Relaxed point defects in CdSe2 (Pnnm)

Each is one defect in a periodic cell, named by the atoms that it adds and removes. Nearby atoms may have rearranged, and its site needn't be the most stable one. Unless it was free, the lattice is the bulk crystal's, which may come from another functional.

One interstitial H atom (Cd16HSe32, charge +1), loosely relaxed in r2SCAN+rVV10:
49
Lattice="0 6.6654 -8.4317 0 -6.6654 -8.4317 -10.7081 6.6654 0" pbc="T T T"
Se -1.727 0.68 -14.758
Cd -2.707 3.304 -14.725
Se -9.003 5.979 -14.724
Se -6.241 4.074 -12.795
Se -9.75 9.297 -12.703
Se -0.947 -2.652 -12.591
Cd -5.365 0.043 -12.648
Cd -0.022 -0.01 -12.63
Se -4.382 2.629 -12.644
Cd -7.723 3.476 -10.66
Se -7.092 7.363 -10.555
Se -3.639 -0.692 -10.541
Se -7.095 0.746 -10.528
Se -1.73 0.711 -10.55
Cd -2.698 3.345 -10.537
Se -8.987 5.938 -10.532
Se -3.673 5.959 -10.533
Cd -8.093 9.998 -10.51
H -10.08 2.381 -10.099
Se -9.881 2.593 -8.653
Se -6.349 -2.618 -8.406
Se -1.015 -2.614 -8.387
Cd -5.338 -0.005 -8.435
Cd -0.013 -0.003 -8.448
Se -4.409 2.639 -8.413
Se -1.001 3.943 -8.405
Se -6.323 4.036 -8.372
Cd -0.079 6.49 -8.394
Cd -5.366 6.696 -8.434
Se -9.76 9.271 -8.432
Se -4.434 9.319 -8.42
Se -7.102 0.734 -6.363
Se -3.629 -0.703 -6.312
Se -1.726 0.708 -6.341
Cd -2.69 3.346 -6.279
Se -9.001 5.903 -6.335
Se -3.652 5.968 -6.314
Se -7.107 7.335 -6.334
Cd -8.077 9.969 -6.339
Cd -7.816 3.406 -6.134
Se -0.958 -2.644 -4.207
Cd -0.034 -0.015 -4.233
Cd -5.361 0.055 -4.232
Se -4.381 2.636 -4.2
Se -9.734 9.287 -4.17
Se -6.255 4.069 -4.049
Se -1.743 0.661 -2.088
Cd -2.718 3.318 -2.084
Se -9.012 6.001 -2.095

One interstitial H atom (Cd16HSe32, charge -1), loosely relaxed in r2SCAN+rVV10:
49
Lattice="0 6.6654 -8.4317 0 -6.6654 -8.4317 -10.7081 6.6654 0" pbc="T T T"
Se -1.675 0.714 -14.806
Cd -8.015 3.319 -14.725
Cd -2.693 3.315 -14.725
Se -8.951 5.919 -14.683
Se -9.739 9.297 -12.672
Se -0.946 -2.625 -12.633
Se -4.399 2.646 -12.636
Se -6.346 3.992 -12.563
Cd -10.702 6.684 -12.637
Cd -5.366 6.641 -12.546
Se -3.697 -0.621 -10.649
Se -7.021 0.599 -10.616
Se -1.737 0.72 -10.592
Cd -2.634 3.34 -10.535
Se -8.982 5.924 -10.512
Se -3.586 5.972 -10.509
Se -7.093 7.358 -10.51
Cd -8.063 3.191 -10.433
Se -6.326 -2.645 -8.42
Se -1.329 -2.314 -8.432
H -2.528 -1.405 -8.431
Cd -5.341 -0.006 -8.437
Cd -10.506 0.075 -8.431
Se -9.643 2.549 -8.429
Se -4.336 2.621 -8.443
Se -6.229 4.036 -8.427
Se -0.907 4.091 -8.42
Cd -5.319 6.644 -8.432
Cd -10.657 6.695 -8.419
Se -9.744 9.307 -8.444
Se -4.43 9.273 -8.445
Cd -8.029 3.187 -6.439
Se -7.093 7.36 -6.381
Se -7.008 0.599 -6.267
Se -1.732 0.717 -6.28
Cd -2.631 3.337 -6.331
Se -8.975 5.921 -6.308
Se -3.584 5.967 -6.335
Se -3.686 -0.632 -6.208
Se -6.335 4.001 -4.28
Cd -5.37 6.656 -4.325
Se -0.941 -2.633 -4.214
Se -4.402 2.637 -4.249
Cd -10.703 6.676 -4.215
Se -9.751 9.295 -4.219
Se -8.956 5.911 -2.152
Se -1.683 0.727 -2.08
Cd -8.009 3.313 -2.14
Cd -2.714 3.33 -2.148
